Relaxed surfaces of FeCo3Be4 (Im-3m)

Miller indices refer to the conventional cell with roughly a = 5.2 Å. A slab's termination, or an adsorbate's site, needn't be the most stable one. Unless it was free, the lattice is the bulk crystal's, which may come from another functional.

A (100) slab (16 Be, 12 Co and 4 Fe atoms, net moment 19.1 μB), relaxed in r2SCAN with the first 16 atoms held:
32
Lattice="5.1991 0 0 0 5.1991 0 0 0 23.2384" pbc="T T F"
Co 0 0 9.67
Co 2.6 0 9.67
Co 0 2.6 9.67
Fe 2.6 2.6 9.67
Be 1.3 1.3 10.969
Be 3.899 1.3 10.969
Be 1.3 3.899 10.969
Be 3.899 3.899 10.969
Fe 0 0 12.269
Co 2.6 0 12.269
Co 0 2.6 12.269
Co 2.6 2.6 12.269
Be 1.3 1.3 13.569
Be 3.899 1.3 13.569
Be 1.3 3.899 13.569
Be 3.899 3.899 13.569
Fe 0 0 6.736
Co 2.6 0 6.961
Co 0 2.6 6.961
Co 2.6 2.6 7.015
Be 1.245 1.245 8.35
Be 3.954 1.245 8.35
Be 1.245 3.954 8.35
Be 3.954 3.954 8.35
Co 0 0 14.801
Co 2.6 0 14.893
Co 0 2.6 14.893
Fe 2.6 2.6 14.905
Be 1.223 1.223 15.999
Be 3.976 1.223 15.999
Be 1.223 3.976 15.999
Be 3.976 3.976 15.999

A (110) slab (12 Be, 9 Co and 3 Fe atoms, net moment 13.4 μB), relaxed in r2SCAN with the first 8 atoms held:
24
Lattice="4.5026 0 0 -1.5009 4.2451 0 0 0 23.3308" pbc="T T F"
Fe 0 0 10.746
Be 2.251 0 10.746
Be -0.75 2.123 10.746
Co 1.501 2.123 10.746
Be 0.75 1.061 12.584
Co 3.002 1.061 12.584
Co 0 3.184 12.584
Be 2.251 3.184 12.584
Fe 1.501 2.123 6.797
Co 0 0 7.139
Be 2.251 0 7.216
Be -0.75 2.123 7.216
Be 0.846 1.197 8.846
Be 2.155 3.048 8.846
Co 3.08 1.006 8.966
Co -0.078 3.239 8.966
Be 2.251 0 14.341
Be -0.75 2.123 14.341
Co 0 0 14.458
Fe 1.501 2.123 14.527
Co 2.86 1.161 16.169
Co 0.141 3.084 16.169
Be 0.641 0.907 16.342
Be 2.36 3.338 16.342

A (310) slab (28 Be, 21 Co and 7 Fe atoms, net moment 32.8 μB), relaxed in r2SCAN with the first 24 atoms held:
56
Lattice="5.1991 0 0 -2.5996 8.2205 0 0 0 24.8267" pbc="T T F"
Be 1.3 1.644 10.358
Be 3.899 1.644 10.358
Co 0 5.754 10.358
Co 2.6 5.754 10.358
Co 0 0 11.18
Fe 2.6 0 11.18
Be -1.3 4.11 11.18
Be 1.3 4.11 11.18
Co 0 2.466 12.002
Co 2.6 2.466 12.002
Be -1.3 6.576 12.002
Be 1.3 6.576 12.002
Be 1.3 0.822 12.824
Be 3.899 0.822 12.824
Co 0 4.932 12.824
Fe 2.6 4.932 12.824
Be 1.3 3.288 13.646
Be 3.899 3.288 13.646
Co 0 7.398 13.646
Co 2.6 7.398 13.646
Fe 0 1.644 14.468
Co 2.6 1.644 14.468
Be -1.3 5.754 14.468
Be 1.3 5.754 14.468
Be 1.372 0.035 7.239
Be 3.827 0.035 7.239
Co 0 4.289 7.241
Co 2.6 4.166 7.258
Fe 2.6 6.481 7.579
Be 1.369 2.261 7.821
Be 3.83 2.261 7.821
Co 0 6.515 7.771
Co 0 0.826 8.672
Co 2.6 0.768 8.78
Be -1.337 5.062 8.844
Be 1.337 5.062 8.844
Fe 0 3.288 9.388
Be -1.369 7.324 9.446
Be 1.369 7.324 9.446
Co 2.6 3.27 9.455
Co 2.6 4.166 15.196
Be -1.266 8.123 15.263
Be 1.266 8.123 15.263
Co 0 4.139 15.355
Be 1.443 2.562 16.066
Be 3.756 2.562 16.066
Fe 0 6.424 16.222
Co 2.6 6.524 16.172
Co 2.6 0.818 16.946
Co 0 0.96 16.861
Be -1.471 4.78 16.999
Be 1.471 4.78 16.999
Be -1.402 7.522 17.615
Be 1.402 7.522 17.615
Co 0 3.117 17.666
Fe 2.6 2.905 18.039

A (411) slab (36 Be, 27 Co and 9 Fe atoms, net moment 41.7 μB), relaxed in r2SCAN with the first 32 atoms held:
72
Lattice="7.3527 0 0 -3.6763 7.7987 0 0 0 24.5563" pbc="T T F"
Be 1.838 2.166 10.134
Be 5.514 2.166 10.134
Co 0 6.066 10.134
Fe 3.676 6.066 10.134
Co 1.838 0 10.746
Co 5.514 0 10.746
Be 0 3.899 10.746
Be 3.676 3.899 10.746
Co 0 1.733 11.359
Fe 3.676 1.733 11.359
Be -1.838 5.632 11.359
Be 1.838 5.632 11.359
Co 1.838 3.466 11.972
Co 5.514 3.466 11.972
Be 0 7.365 11.972
Be 3.676 7.365 11.972
Be 1.838 1.3 12.584
Be 5.514 1.3 12.584
Fe 0 5.199 12.584
Co 3.676 5.199 12.584
Be 0 3.033 13.197
Be 3.676 3.033 13.197
Co -1.838 6.932 13.197
Co 1.838 6.932 13.197
Fe 0 0.867 13.81
Co 3.676 0.867 13.81
Be -1.838 4.766 13.81
Be 1.838 4.766 13.81
Co 1.838 2.6 14.423
Co 5.514 2.6 14.423
Be 0 6.499 14.423
Be 3.676 6.499 14.423
Be 0 1.154 7.158
Co -1.91 5.503 7.208
Co 1.91 5.503 7.208
Be 3.676 1.492 7.251
Fe 0 7.05 7.483
Be 1.985 2.956 7.753
Be 5.368 2.956 7.753
Co 3.676 6.854 7.807
Co 1.829 0.853 8.218
Co 5.524 0.853 8.218
Be 3.676 4.534 8.211
Be 0 4.889 8.287
Fe 0 2.651 8.825
Co 3.676 2.551 9.014
Be -1.711 6.594 9.008
Be 1.711 6.594 9.008
Co -1.82 4.331 9.445
Co 1.82 4.331 9.445
Be 3.676 0.368 9.491
Be 0 0.501 9.581
Co 0 4.363 14.948
Be 1.929 0.374 15.011
Be 5.424 0.374 15.011
Fe 3.676 4.294 15.164
Be 3.676 2.058 15.463
Co -1.856 6.016 15.696
Co 1.856 6.016 15.696
Be 0 2.324 15.77
Co 0 0.054 16.177
Be -1.626 3.891 16.298
Be 1.626 3.891 16.298
Fe 3.676 0.053 16.462
Be 0 5.6 16.666
Co 1.932 1.669 16.813
Co 5.42 1.669 16.813
Be 3.676 5.803 16.832
Co 3.676 3.145 17.255
Be -1.989 7.341 17.352
Be 1.989 7.341 17.352
Fe 0 1.404 18.041
